Relaxed point defects in In7Ga5O18 (Cm)

Each is one defect in a periodic cell, named by the atoms that it adds and removes. Nearby atoms may have rearranged, and its site needn't be the most stable one. Unless it was free, the lattice is the bulk crystal's, which may come from another functional.

O in place of one In atom (Ga15In20O55, charge -1), loosely relaxed in r2SCAN:
90
Lattice="0 9.7743 0 -7.7672 4.8871 5.943 11.7951 0 5.9211" pbc="T T T"
Ga -1.44 3.244 1.203
Ga -1.463 6.482 1.194
Ga -1.426 9.763 1.264
O -0.555 8.111 1.389
O -0.539 1.625 1.534
O -0.534 4.868 1.47
In 1.622 4.865 1.848
In 1.629 1.575 1.9
In 1.558 8.132 1.94
O -2.77 6.482 2.53
O 3.792 1.66 2.554
O -2.73 3.192 2.575
O 3.782 4.857 2.554
O 3.772 8.095 2.56
O -2.771 9.777 2.569
O 1.649 9.746 3.255
O 1.528 3.25 3.402
O 1.544 6.431 3.382
In 3.654 3.222 4.073
In -2.829 4.87 4.077
In 3.642 6.521 4.064
In -2.796 8.105 4.119
In 3.574 9.762 4.074
In -2.878 11.357 4.101
O -0.802 7.947 4.345
O 5.749 3.108 4.394
O -0.711 4.843 4.447
O 5.749 6.648 4.42
O 5.754 9.771 4.422
In 6.734 4.874 4.641
Ga 6.697 1.565 4.691
Ga 0.153 6.502 4.661
Ga 6.678 8.202 4.715
Ga 0.288 3.332 4.773
O -0.79 11.551 4.818
O 0.276 10.436 4.957
O 9.782 3.291 5.366
O 3.416 4.876 5.384
O -3.291 6.458 5.406
O 9.751 6.452 5.355
O 3.323 8.132 5.417
O -3.257 9.759 5.416
O 9.932 9.794 5.384
O 3.328 11.392 5.421
O -3.18 13.006 5.389
O 0.46 9.996 6.331
O 0.758 6.498 6.43
O 7.234 1.589 6.456
O 0.843 3.346 6.518
O -5.841 8.109 6.509
O 7.234 8.158 6.467
O -5.833 11.4 6.506
O -5.747 4.841 6.554
O 7.338 4.863 6.551
Ga -2.705 6.501 7.142
Ga 3.846 4.877 7.165
Ga 3.879 8.123 7.152
Ga -2.664 9.775 7.151
Ga 3.862 11.41 7.164
Ga -2.712 13.025 7.167
O 4.778 3.261 7.417
O -1.769 4.876 7.407
O 4.781 6.494 7.428
O -1.767 8.132 7.389
O 4.75 9.767 7.459
O -1.784 11.411 7.487
In 0.353 8.161 7.599
In 6.925 3.217 7.781
In 0.359 4.94 7.802
In 6.931 6.515 7.786
In 6.893 9.757 7.808
In 0.354 11.519 7.79
O 2.475 8.153 8.401
O 2.529 4.896 8.509
O 2.503 11.413 8.463
O 0.357 9.761 9.062
O 6.879 4.853 9.224
O 0.263 6.526 9.296
O 6.824 8.136 9.324
O 6.795 11.38 9.319
O 0.267 13.08 9.341
In 2.455 9.764 9.942
In 2.354 6.553 9.993
In 2.366 13.009 10.04
O 4.455 6.686 10.304
O 4.458 12.84 10.285
O 4.562 9.754 10.375
In 5.37 4.874 10.613
Ga 5.499 8.168 10.656
Ga 5.476 11.349 10.667

O in place of one In atom (Ga15In20O55, charge -3), loosely relaxed in r2SCAN:
90
Lattice="0 9.7743 0 -7.7672 4.8871 5.943 11.7951 0 5.9211" pbc="T T T"
Ga -1.499 3.274 1.211
Ga -1.511 6.508 1.207
Ga -1.457 9.779 1.257
O -0.578 1.65 1.383
O -0.585 8.128 1.408
O -0.574 4.895 1.478
In 1.581 4.895 1.862
In 1.522 1.612 1.998
In 1.534 8.181 1.993
O -2.819 3.27 2.528
O 3.775 4.881 2.479
O -2.839 6.525 2.52
O 3.76 8.092 2.51
O -2.827 9.773 2.519
O 3.744 1.689 2.551
O 1.577 9.78 3.338
O 1.535 3.337 3.401
O 1.562 6.484 3.429
In 3.665 3.287 4.028
In 3.702 6.509 3.987
In -2.862 4.897 4.075
O 5.838 6.532 4.095
In -2.809 8.139 4.09
In -2.807 11.401 4.099
In 3.468 9.807 4.189
O -0.804 11.601 4.246
O 5.775 3.167 4.349
O -0.813 7.956 4.335
O 5.738 9.886 4.256
O -0.747 4.896 4.429
Ga 6.679 1.606 4.683
Ga 0.134 3.262 4.683
In 6.825 4.882 4.694
Ga 0.145 6.518 4.708
Ga 6.343 8.197 4.721
O 4.209 8.103 5.284
O 9.712 3.316 5.377
O 3.421 4.93 5.366
O 9.715 6.445 5.366
O -3.342 6.5 5.393
O -3.33 9.765 5.367
O 9.878 9.781 5.382
O 3.406 11.541 5.414
O -3.332 13.05 5.376
O 2.256 9.201 6.077
O 0.725 3.285 6.444
O 7.086 8.164 6.424
O 7.173 1.63 6.459
O 0.752 6.438 6.469
O -5.88 8.12 6.539
O 0.926 9.676 6.455
O -5.892 11.44 6.534
O -5.842 4.891 6.612
O 7.261 4.918 6.62
Ga -2.766 6.505 7.139
Ga 3.729 8.258 7.09
Ga -2.678 9.757 7.079
Ga -2.733 13.016 7.112
Ga 3.799 4.935 7.166
O -1.736 11.378 7.237
Ga 3.845 11.465 7.173
O -1.814 4.88 7.326
O 4.746 3.325 7.448
O -1.775 8.129 7.352
O 4.669 6.559 7.463
O 4.725 9.842 7.515
In 0.364 8.077 7.71
In 0.39 11.41 7.682
In 6.874 3.251 7.821
In 0.294 4.854 7.812
In 6.807 6.564 7.823
In 6.856 9.779 7.799
O 2.476 4.874 8.503
O 2.513 8.101 8.535
O 2.489 11.44 8.468
O 0.384 9.76 9.1
O 6.818 4.899 9.263
O 0.261 6.517 9.307
O 6.782 8.167 9.333
O 6.779 11.406 9.335
O 0.166 13.05 9.309
In 2.463 9.769 9.941
In 2.354 6.543 10.023
In 2.24 13.004 10.027
O 4.449 6.682 10.338
O 4.383 12.834 10.313
O 4.55 9.767 10.423
In 5.322 4.854 10.656
Ga 5.48 8.172 10.685
Ga 5.459 11.373 10.677

O in place of one In atom (Ga15In20O55, charge -5), loosely relaxed in r2SCAN:
90
Lattice="0 9.7743 0 -7.7672 4.8871 5.943 11.7951 0 5.9211" pbc="T T T"
O -0.532 1.893 1.211
Ga -1.533 3.389 1.185
Ga -1.383 6.53 1.189
O -0.51 4.916 1.437
O -0.411 8.031 1.374
Ga -1.033 9.835 1.455
In 1.645 1.719 1.701
In 1.709 4.923 1.857
In 1.741 8.227 1.994
O 3.755 7.615 2.212
O 3.652 1.715 2.388
O 3.788 4.753 2.512
O -2.604 9.807 2.545
O -2.785 3.286 2.562
O -2.685 6.536 2.563
O 0.536 9.965 2.605
O 1.49 3.272 3.345
O 1.496 6.274 3.458
In 3.618 3.064 4.026
O 2.346 8.709 4.045
In -2.857 4.887 4.106
In -2.728 8.182 4.103
In -2.716 11.402 4.06
In 3.5 6.918 4.191
O 5.741 2.991 4.299
O -0.752 4.873 4.443
O 5.655 6.868 4.44
O -0.673 8.096 4.436
O 5.88 9.797 4.48
O -0.65 11.48 4.555
Ga 6.744 1.561 4.745
Ga 0.22 3.304 4.717
In 6.263 4.928 4.697
Ga 0.163 6.495 4.724
Ga 6.764 8.268 4.737
In 0.752 9.793 4.669
O 3.95 4.862 5.194
O 9.623 3.372 5.392
O -3.166 6.537 5.375
O 9.771 6.568 5.383
O -3.165 9.804 5.384
O 10.345 9.776 5.422
O -3.13 13.001 5.353
O 2.9 11.526 5.477
O 3.01 7.029 6.232
O -5.738 8.263 6.391
O 7.325 1.662 6.498
O 0.688 3.343 6.51
O -5.571 4.892 6.484
O 7.234 4.89 6.504
O 0.427 6.483 6.543
O 7.392 8.194 6.48
O -5.887 11.426 6.465
O 0.876 9.736 6.688
Ga 3.772 5.239 7.007
Ga 3.765 11.46 7.06
Ga -2.638 12.951 7.128
Ga -2.718 6.491 7.176
Ga -2.683 9.756 7.171
O 4.735 9.786 7.344
O 4.721 3.293 7.351
O -1.819 4.842 7.44
O -1.759 8.122 7.387
Ga 3.885 8.121 7.374
O -1.663 11.338 7.382
O 4.979 6.569 7.696
In 6.812 3.277 7.801
In 7.053 6.54 7.78
In 6.957 9.805 7.763
In 0.412 11.422 7.784
In 0.321 4.901 7.86
In 0.35 8.133 7.86
O 2.555 4.971 8.453
O 2.517 11.43 8.506
O 2.514 8.206 8.659
O 6.89 4.902 9.266
O 6.904 8.238 9.3
O 0.178 9.823 9.313
O 6.858 11.372 9.303
O 0.354 6.497 9.387
O 0.35 13.069 9.351
In 2.304 9.842 10.03
In 2.46 13.06 9.981
In 2.408 6.593 10.144
O 4.552 12.858 10.183
O 4.516 6.781 10.347
O 4.521 9.815 10.283
In 5.313 4.92 10.625
Ga 5.525 8.287 10.576
Ga 5.51 11.359 10.629

O in place of one In atom (Ga15In20O55, charge -2, atomic moments summing to 0.9 μB), loosely relaxed in r2SCAN:
90
Lattice="0 9.7743 0 -7.7672 4.8871 5.943 11.7951 0 5.9211" pbc="T T T"
Ga -1.473 3.277 1.181
Ga -1.474 6.501 1.183
Ga -1.466 9.778 1.23
O -0.572 8.136 1.333
O -0.571 1.643 1.353
O -0.544 4.889 1.452
In 1.623 4.887 1.854
In 1.509 1.605 2.018
In 1.493 8.174 2.033
O -2.783 3.265 2.512
O 3.814 4.876 2.521
O -2.787 6.512 2.509
O -2.795 9.777 2.531
O 3.763 1.668 2.558
O 3.751 8.113 2.556
O 1.551 3.326 3.407
O 1.564 6.45 3.41
O 1.589 9.783 3.37
In 3.679 6.516 4.028
In 3.655 3.243 4.051
In -2.82 4.893 4.062
In -2.775 8.146 4.1
In 3.549 9.774 4.09
In -2.782 11.41 4.099
O -0.771 7.949 4.208
O 5.77 3.116 4.349
O 5.798 6.633 4.327
O -0.777 11.609 4.251
O -0.724 4.894 4.449
O 5.752 9.782 4.398
Ga 6.687 1.566 4.697
Ga 0.158 3.268 4.7
In 6.764 4.869 4.656
Ga 0.158 6.525 4.688
Ga 6.656 8.207 4.707
O 9.747 3.316 5.334
O 9.744 6.459 5.333
O 3.469 4.888 5.374
O -3.295 6.498 5.387
O 3.509 8.105 5.393
O -3.275 9.777 5.384
O 9.855 9.781 5.355
O 3.374 11.427 5.411
O -3.31 13.063 5.379
O 1.326 9.323 6.048
O 0.191 10.023 6.276
O 7.198 1.605 6.462
O 0.762 3.324 6.461
O 0.74 6.465 6.454
O -5.865 8.106 6.537
O 7.177 8.167 6.466
O -5.869 11.446 6.541
O 7.298 4.882 6.572
O -5.808 4.884 6.652
Ga -2.751 6.509 7.139
Ga -2.646 9.78 7.101
Ga -2.773 13.05 7.13
Ga 3.85 4.882 7.163
Ga 3.888 8.126 7.164
Ga 3.864 11.416 7.158
O 4.772 3.264 7.429
O -1.808 4.886 7.399
O 4.778 6.493 7.446
O -1.763 8.123 7.359
O -1.799 11.443 7.38
O 4.74 9.779 7.488
In 0.351 8.076 7.702
In 6.91 3.235 7.811
In 0.329 4.9 7.775
In 6.913 6.533 7.81
In 6.89 9.775 7.828
In 0.331 11.53 7.771
O 2.504 8.126 8.438
O 2.484 11.415 8.437
O 2.518 4.885 8.488
O 0.362 9.762 9.048
O 6.865 4.885 9.247
O 0.263 6.503 9.306
O 6.813 8.152 9.336
O 6.81 11.397 9.336
O 0.257 13.08 9.328
In 2.477 9.773 9.924
In 2.373 6.541 10.005
In 2.374 13.014 10.017
O 4.47 6.683 10.301
O 4.47 12.864 10.289
O 4.575 9.774 10.392
In 5.411 4.885 10.681
Ga 5.501 8.174 10.683
Ga 5.5 11.373 10.686

O in place of one In atom (Ga15In20O55, charge +2, atomic moments summing to 2.6 μB), loosely relaxed in r2SCAN:
90
Lattice="0 9.7743 0 -7.7672 4.8871 5.943 11.7951 0 5.9211" pbc="T T T"
Ga -1.504 3.294 1.242
Ga -1.506 6.475 1.242
Ga -1.427 9.769 1.351
O -0.531 4.885 1.498
O -0.564 1.68 1.692
O -0.562 8.087 1.692
In 1.635 4.884 1.817
In 1.605 1.727 1.916
In 1.607 8.041 1.913
O 3.722 1.587 2.575
O -2.813 3.266 2.567
O 3.801 4.885 2.555
O -2.813 6.505 2.569
O 3.723 8.185 2.574
O -2.815 9.77 2.58
O 1.557 3.297 3.385
O 1.559 6.473 3.384
O 1.537 9.776 3.837
In 3.668 3.247 4.093
In -2.861 4.886 4.082
In 3.67 6.525 4.091
O -0.82 7.906 4.145
In -2.96 8.132 4.095
In -2.961 11.412 4.091
O -0.823 11.631 4.142
In 3.797 9.773 4.165
O 5.776 3.097 4.304
O 5.778 6.67 4.305
O -0.728 4.881 4.434
O 5.875 9.77 4.434
Ga 6.751 1.595 4.721
Ga 0.203 3.318 4.672
In 6.696 4.883 4.665
Ga 0.205 6.441 4.672
Ga 6.754 8.171 4.722
O 0.614 9.77 4.901
O 9.769 3.286 5.392
O 3.411 4.887 5.396
O -3.261 6.495 5.427
O 9.768 6.487 5.392
O 3.379 8.129 5.411
O -3.183 9.774 5.395
O 3.381 11.416 5.412
O -3.259 13.05 5.427
O 10.04 9.774 5.462
O 1.163 9.77 6.134
O 0.698 3.247 6.43
O 0.702 6.521 6.43
O 7.245 1.633 6.472
O -5.778 8.149 6.473
O 7.248 8.137 6.473
O -5.776 11.393 6.471
O 7.289 4.887 6.566
O -5.979 4.885 6.789
Ga -2.665 9.773 7.149
Ga 3.841 4.888 7.186
Ga -2.706 6.506 7.176
Ga 3.859 8.132 7.176
Ga 3.859 11.415 7.178
Ga -2.704 13.043 7.176
O -1.722 8.139 7.323
O -1.722 11.408 7.324
O 4.751 3.268 7.446
O -1.77 4.887 7.445
O 4.752 6.506 7.448
O 4.74 9.773 7.437
In 6.881 3.252 7.804
In 0.37 4.885 7.778
In 6.882 6.521 7.807
In 0.375 8.064 7.785
In 6.877 9.772 7.757
In 0.375 11.48 7.787
O 2.499 4.886 8.505
O 2.481 8.148 8.458
O 2.481 11.399 8.458
O 0.319 9.772 9.043
O 6.841 4.886 9.286
O 0.303 6.49 9.315
O 6.761 8.164 9.304
O 6.761 11.384 9.301
O 0.303 13.056 9.316
In 2.383 6.53 10.041
In 2.441 9.774 9.987
In 2.383 13.017 10.041
O 4.461 6.678 10.392
O 4.528 9.774 10.382
O 4.461 12.871 10.391
Ga 5.459 8.199 10.641
Ga 5.459 11.35 10.639
In 5.396 4.888 10.714

Ga in place of one O atom (Ga16In21O53, charge +1), loosely relaxed in r2SCAN:
90
Lattice="0 9.7743 0 -7.7672 4.8871 5.943 11.7951 0 5.9211" pbc="T T T"
Ga -1.363 3.259 1.203
Ga -1.364 6.517 1.203
Ga -1.4 9.774 1.208
O -0.48 1.625 1.444
O -0.48 8.149 1.445
O -0.453 4.888 1.503
In 1.625 1.636 1.888
In 1.694 4.889 1.857
In 1.624 8.139 1.888
O 3.818 1.673 2.422
O 3.819 8.102 2.423
O -2.728 3.265 2.479
O -2.727 6.511 2.479
O -2.716 9.774 2.548
O 3.852 4.886 2.557
Ga 4.542 9.776 3.283
O 1.624 3.283 3.415
O 1.623 6.495 3.416
O 1.306 9.775 3.387
In -2.776 4.888 3.966
In -2.939 8.079 3.984
In -2.938 11.471 3.983
In 3.722 3.15 4.078
In 3.722 6.626 4.078
O 5.797 2.884 4.333
O 5.8 6.892 4.325
O -0.849 7.86 4.283
O -0.846 11.693 4.278
O -0.692 4.889 4.419
In 6.408 4.888 4.606
Ga 6.787 1.32 4.685
Ga 0.238 3.318 4.689
Ga 0.236 6.46 4.689
Ga 6.786 8.457 4.686
In -0.398 9.777 4.721
In 2.678 9.773 5.046
O 3.993 4.889 5.323
O -3.25 6.468 5.319
O -2.739 9.776 5.303
O -3.248 13.082 5.319
O 9.816 3.263 5.408
O 9.817 6.513 5.408
O 9.88 9.775 5.37
O 3.066 7.833 5.702
O 3.067 11.715 5.701
O 7.269 4.888 6.426
O 0.884 9.777 6.386
O 7.266 1.582 6.46
O 0.607 3.295 6.477
O 0.606 6.479 6.476
O -5.728 8.161 6.487
O 7.265 8.192 6.46
O -5.727 11.389 6.486
O -5.674 4.887 6.637
Ga -2.65 6.616 7.011
Ga -2.65 12.932 7.012
Ga 3.983 4.889 7.193
Ga -2.636 9.773 7.167
Ga 3.915 8.073 7.321
O -1.679 8.174 7.33
O 4.74 9.776 7.311
O -1.679 11.373 7.328
Ga 3.914 11.477 7.322
O 4.858 3.273 7.554
O -1.929 4.886 7.635
O 4.859 6.503 7.555
In 6.991 3.256 7.681
In 6.992 6.519 7.683
In 0.439 4.888 7.815
In 0.454 8.126 7.788
In 6.895 9.775 7.783
In 0.451 11.424 7.791
O 2.593 4.886 8.438
O 2.534 8.168 8.561
O 2.533 11.382 8.56
O 6.949 4.887 9.163
O 0.26 9.775 9.18
O 0.359 6.489 9.283
O 6.793 8.177 9.306
O 6.794 11.373 9.306
O 0.359 13.062 9.285
In 2.429 6.531 10.036
In 2.429 13.019 10.035
In 2.358 9.774 10.072
O 4.543 9.775 10.348
O 4.513 6.653 10.398
O 4.513 12.898 10.397
In 5.543 4.887 10.631
Ga 5.47 8.197 10.662
Ga 5.47 11.353 10.661

Ga in place of one O atom (Ga16In21O53, charge +3), loosely relaxed in r2SCAN:
90
Lattice="0 9.7743 0 -7.7672 4.8871 5.943 11.7951 0 5.9211" pbc="T T T"
Ga -1.396 3.245 1.232
Ga -1.396 6.527 1.233
Ga -1.482 9.773 1.251
O -0.511 1.601 1.498
O -0.513 8.171 1.497
O -0.537 4.885 1.606
In 1.622 1.635 1.801
In 1.621 8.139 1.805
In 1.635 4.887 1.853
O 3.751 1.589 2.529
O 3.775 4.887 2.535
O 3.751 8.186 2.53
O -2.731 3.227 2.584
O -2.73 6.545 2.585
O -2.779 9.774 2.617
O 1.54 9.776 3.209
O 1.546 3.222 3.347
O 1.547 6.553 3.347
In -2.497 4.886 3.893
In 3.655 3.215 4.017
In 3.656 6.559 4.018
In -2.932 8.105 4.137
In 3.625 9.774 4.131
In -2.933 11.444 4.138
O 5.722 3.138 4.443
O 5.723 6.639 4.447
O 5.753 9.776 4.414
O -0.558 4.891 4.543
O -0.838 7.914 4.473
O -0.839 11.642 4.475
In 0.023 9.778 4.644
Ga 6.664 1.58 4.71
In 6.745 4.888 4.744
Ga 6.664 8.198 4.712
Ga 0.333 3.277 4.769
Ga 0.332 6.504 4.767
O 3.24 4.887 5.264
O 3.326 8.123 5.435
O -3.088 9.774 5.405
O 9.765 9.774 5.423
O 3.326 11.425 5.434
O 9.723 3.347 5.461
O -3.347 6.291 5.455
O 9.723 6.426 5.462
O -3.35 13.259 5.455
Ga -4.792 4.887 5.592
O 7.211 1.605 6.47
O 0.86 3.288 6.525
O 0.858 6.489 6.523
O -5.782 8.146 6.468
O 7.215 8.171 6.47
O 0.775 9.776 6.512
O -5.782 11.405 6.469
O 7.302 4.887 6.687
Ga 3.669 4.883 6.984
Ga -2.631 6.504 7.218
Ga 3.837 8.12 7.203
Ga -2.649 9.773 7.191
Ga 3.836 11.42 7.202
Ga -2.633 13.044 7.22
O -1.719 4.886 7.416
O -1.748 8.126 7.4
O -1.749 11.421 7.401
O 4.737 3.372 7.542
O 4.738 6.395 7.54
O 4.734 9.771 7.474
In 6.959 3.199 7.792
In 0.382 4.888 7.83
In 6.961 6.575 7.791
In 0.421 8.14 7.769
In 6.87 9.775 7.802
In 0.42 11.411 7.77
O 2.525 8.113 8.533
O 2.525 11.435 8.534
O 2.633 4.888 8.59
O 0.375 9.775 9.219
O 0.237 6.505 9.324
O 6.78 8.118 9.337
O 6.78 11.43 9.338
O 0.237 13.045 9.324
In 4.758 4.887 9.49
O 6.865 4.885 9.521
In 2.449 9.774 9.993
In 2.243 6.593 10.144
In 2.242 12.954 10.145
O 4.544 9.776 10.418
O 4.373 6.648 10.469
O 4.372 12.902 10.47
Ga 5.417 8.154 10.645
Ga 5.417 11.397 10.646

Ga in place of one O atom (Ga16In21O53, charge +5), loosely relaxed in r2SCAN:
90
Lattice="0 9.7743 0 -7.7672 4.8871 5.943 11.7951 0 5.9211" pbc="T T T"
Ga -1.414 3.159 1.091
Ga -1.413 6.613 1.091
Ga -1.518 9.775 1.224
O -0.513 1.579 1.456
O -0.515 8.193 1.461
O -0.626 4.885 1.624
In 1.678 4.885 1.858
In 1.529 1.749 1.999
In 1.528 8.025 1.998
O -2.72 3.176 2.511
O 3.779 4.886 2.542
O -2.72 6.6 2.51
O 3.669 1.577 2.552
O 3.669 8.194 2.551
O -2.771 9.776 2.617
O 1.47 9.773 3.184
In -1.943 4.889 3.347
O 1.536 3.314 3.427
O 1.534 6.459 3.427
In 3.672 3.23 4.064
In 3.673 6.543 4.062
In -2.923 8.111 4.114
In -2.921 11.44 4.115
In 3.602 9.774 4.168
O 5.731 3.134 4.447
O -0.818 7.87 4.423
O 5.725 9.777 4.42
O -0.813 11.677 4.421
O 5.731 6.645 4.452
Ga 6.659 1.568 4.727
In 6.757 4.889 4.747
Ga 6.659 8.212 4.728
In -0.054 9.773 4.677
O -0.547 4.888 4.753
Ga 0.365 3.26 4.88
Ga 0.364 6.515 4.881
Ga -4.185 4.888 5.079
O 3.239 4.888 5.29
O 9.688 3.358 5.378
O 9.687 6.417 5.378
O 3.278 8.116 5.435
O -3.018 9.775 5.397
O 9.774 9.775 5.393
O 3.28 11.432 5.437
O -3.407 6.435 5.543
O -3.409 13.114 5.544
O 7.229 1.581 6.475
O -5.86 8.112 6.522
O 7.234 8.196 6.475
O 0.746 9.774 6.514
O -5.86 11.435 6.522
O 0.886 3.285 6.606
O 0.888 6.491 6.606
O 7.332 4.888 6.682
Ga 3.685 4.889 7.004
Ga 3.823 8.123 7.194
Ga -2.639 9.771 7.2
Ga 3.826 11.422 7.196
Ga -2.658 6.517 7.308
Ga -2.658 13.025 7.307
O -1.78 4.884 7.447
O -1.754 8.118 7.411
O -1.755 11.423 7.414
O 4.732 3.362 7.546
O 4.732 6.413 7.542
O 4.723 9.771 7.473
In 6.926 3.187 7.745
In 6.925 6.589 7.743
In 0.404 8.149 7.804
In 6.85 9.775 7.824
In 0.405 11.399 7.802
In 0.33 4.888 7.863
O 2.524 8.108 8.522
O 2.525 11.44 8.522
O 2.646 4.889 8.604
O 0.379 9.775 9.22
O 0.212 6.5 9.33
O 6.785 8.094 9.35
O 0.211 13.049 9.33
O 6.802 4.889 9.386
O 6.785 11.457 9.351
In 4.71 4.888 9.538
In 2.481 9.774 9.931
In 2.227 6.586 10.095
In 2.226 12.964 10.094
O 4.371 6.645 10.507
O 4.56 9.776 10.463
O 4.37 12.909 10.512
Ga 5.424 8.146 10.662
Ga 5.424 11.407 10.662

Ga in place of one O atom (Ga16In21O53, charge -1), loosely relaxed in r2SCAN:
90
Lattice="0 9.7743 0 -7.7672 4.8871 5.943 11.7951 0 5.9211" pbc="T T T"
Ga -1.406 3.288 1.31
Ga -1.396 6.505 1.295
Ga -1.417 9.787 1.405
O -0.505 1.665 1.533
O -0.469 4.894 1.527
O -0.508 8.133 1.533
In 1.668 1.612 1.712
In 1.666 8.152 1.705
In 1.67 4.879 1.849
O 3.762 1.605 2.509
O 3.766 4.877 2.535
O 3.759 8.164 2.509
O -2.767 3.271 2.594
O -2.748 6.504 2.593
O -2.768 9.776 2.675
O 1.602 9.77 3.191
O 1.512 3.255 3.349
O 1.506 6.511 3.349
In 3.573 6.59 4.047
In 3.652 9.771 4.045
In 3.583 3.18 4.052
In -2.928 4.885 4.155
In -2.905 8.132 4.156
In -2.907 11.417 4.155
O 5.69 3.014 4.301
O 5.678 6.744 4.297
O -0.772 4.88 4.397
O -0.815 8.023 4.379
O -0.814 11.517 4.374
In 6.492 4.881 4.476
O 5.751 9.769 4.509
Ga 6.696 1.564 4.746
Ga 0.151 3.286 4.652
Ga 0.146 6.477 4.653
Ga 6.689 8.191 4.748
In 0.213 9.77 4.689
O 3.79 4.887 5.215
O 3.17 8.193 5.389
O -3.187 9.773 5.435
O 3.183 11.352 5.385
O 9.665 3.414 5.538
O 9.662 6.392 5.529
O -3.204 6.504 5.465
O -3.205 13.042 5.467
O 9.755 9.808 5.626
O -5.902 4.886 6.35
O 0.66 3.213 6.398
O 0.644 6.541 6.405
O 7.412 8.198 6.444
O 7.368 1.593 6.457
O 6.623 4.888 6.534
O -5.731 8.177 6.455
O -5.7 11.349 6.472
O 0.827 9.768 6.585
Ga 4.633 4.941 6.879
Ga 3.79 8.192 7.144
Ga 3.792 11.361 7.141
Ga -2.613 6.52 7.205
O 5.003 6.845 7.248
Ga -2.678 9.771 7.18
Ga -2.614 13.023 7.207
O 4.935 2.991 7.302
O -1.727 8.167 7.421
O 4.738 9.778 7.434
O -1.731 11.375 7.416
O -1.714 4.884 7.482
In 0.441 4.873 7.747
In 6.974 3.183 7.802
In 7.017 6.597 7.787
In 0.421 8.107 7.787
In 6.885 9.77 7.769
In 0.414 11.428 7.791
Ga 2.974 4.845 8.385
O 2.506 8.092 8.529
O 2.499 11.428 8.513
O 6.863 4.891 9.214
O 0.364 9.761 9.248
O 6.82 8.178 9.336
O 6.817 11.359 9.336
O 0.261 6.55 9.377
O 0.227 12.972 9.362
In 2.427 9.788 10.009
In 5.085 4.862 10.343
In 2.215 6.609 10.338
In 2.216 12.98 10.327
O 4.337 6.808 10.443
O 4.524 9.762 10.389
O 4.355 12.698 10.502
Ga 5.471 8.203 10.637
Ga 5.49 11.31 10.658

Ga in place of one O atom (Ga16In21O53, charge +2, atomic moments summing to 0.7 μB), loosely relaxed in r2SCAN:
90
Lattice="0 9.7743 0 -7.7672 4.8871 5.943 11.7951 0 5.9211" pbc="T T T"
Ga -1.375 3.261 1.198
Ga -1.376 6.519 1.198
Ga -1.407 9.776 1.209
O -0.482 1.626 1.445
O -0.482 8.151 1.445
O -0.463 4.889 1.505
In 1.677 4.888 1.843
In 1.623 1.632 1.896
In 1.624 8.145 1.896
O 3.858 1.602 2.503
O -2.737 3.263 2.478
O 3.835 4.886 2.545
O -2.736 6.513 2.479
O 3.86 8.177 2.506
O -2.728 9.775 2.545
Ga 4.723 9.779 3.303
O 1.619 3.271 3.406
O 1.619 6.506 3.405
O 1.322 9.775 3.399
In -2.783 4.888 3.973
In -2.948 8.073 3.987
In -2.949 11.478 3.987
In 3.706 3.184 4.067
In 3.706 6.591 4.066
O 5.787 2.95 4.298
O 5.789 6.825 4.297
O -0.855 7.859 4.293
O -0.855 11.694 4.291
O -0.696 4.89 4.444
In 6.469 4.887 4.615
Ga 6.777 1.427 4.676
Ga 0.237 3.318 4.687
Ga 0.237 6.461 4.688
Ga 6.778 8.346 4.677
In -0.427 9.777 4.714
In 2.598 9.771 5.069
O 3.888 4.888 5.334
O -3.272 6.467 5.326
O -2.764 9.777 5.298
O -3.27 13.084 5.328
O 9.8 3.263 5.4
O 9.8 6.514 5.4
O 9.865 9.775 5.372
O 3.178 7.899 5.647
O 3.183 11.642 5.644
O 7.22 1.571 6.443
O 7.282 4.886 6.44
O 7.224 8.201 6.443
O 0.854 9.776 6.38
O 0.682 3.276 6.463
O 0.681 6.498 6.463
O -5.708 8.146 6.495
O -5.704 11.404 6.496
O -5.661 4.888 6.657
Ga -2.669 6.609 7.016
Ga -2.668 12.945 7.017
Ga 3.961 4.886 7.191
Ga -2.652 9.775 7.156
Ga 3.929 8.074 7.33
O -1.692 8.169 7.321
O -1.693 11.382 7.322
Ga 3.929 11.471 7.329
O 4.743 9.773 7.362
O 4.854 3.276 7.522
O 4.854 6.494 7.524
O -1.885 4.889 7.59
In 6.98 3.26 7.696
In 6.981 6.514 7.697
In 0.465 4.887 7.78
In 0.438 8.123 7.791
In 6.89 9.774 7.794
In 0.437 11.426 7.791
O 2.585 4.886 8.454
O 2.527 8.152 8.547
O 2.526 11.397 8.546
O 6.94 4.886 9.174
O 0.281 9.774 9.163
O 0.331 6.468 9.284
O 6.786 8.169 9.299
O 6.786 11.38 9.299
O 0.33 13.083 9.284
In 2.429 6.526 10.041
In 2.43 13.023 10.04
In 2.38 9.775 10.063
O 4.516 6.65 10.391
O 4.552 9.776 10.384
O 4.516 12.9 10.391
In 5.544 4.888 10.652
Ga 5.476 8.19 10.671
Ga 5.477 11.361 10.672
